Relaxed crystal structures

ThCo2Ni3 (P6/mmm), relaxed in r2SCAN:
{"group": "P6/mmm", "cell": {"a": 8.46, "c": 4.055}, "sites": [["Th", "1a", 0, 0, 0], ["Th", "2c", "1/3", "2/3", 0], ["Ni", "6j", 0.3386, 0, 0], ["Co", "6m", 0.1629, 0.3258, 0.5], ["Ni", "3g", 0.5, 0, 0.5]]}
